Relaxed crystal structures

InBi3 (Im-3m), relaxed in r2SCAN:
{"group": "Im-3m", "cell": {"a": 6.393}, "sites": [["In", "2a", 0, 0, 0], ["Bi", "6b", 0, 0.5, 0.5]]}

TlInTe2 (R-3m), relaxed in r2SCAN:
{"group": "R-3m", "cell": {"a": 4.359, "c": 23.932}, "sites": [["Tl", "3a", 0, 0, 0], ["In", "3b", 0, 0, 0.5], ["Te", "6c", 0, 0, 0.2361]]}

InPo (Fm-3m), relaxed in r2SCAN:
{"group": "Fm-3m", "cell": {"a": 6.405}, "sites": [["In", "4a", 0, 0, 0], ["Po", "4b", 0.5, 0.5, 0.5]]}

In2SeS (P4/mmm), relaxed in r2SCAN:
{"group": "P4/mmm", "cell": {"a": 4.07, "c": 5.746}, "sites": [["In", "1a", 0, 0, 0], ["In", "1d", 0.5, 0.5, 0.5], ["S", "1c", 0.5, 0.5, 0], ["Se", "1b", 0, 0, 0.5]]}
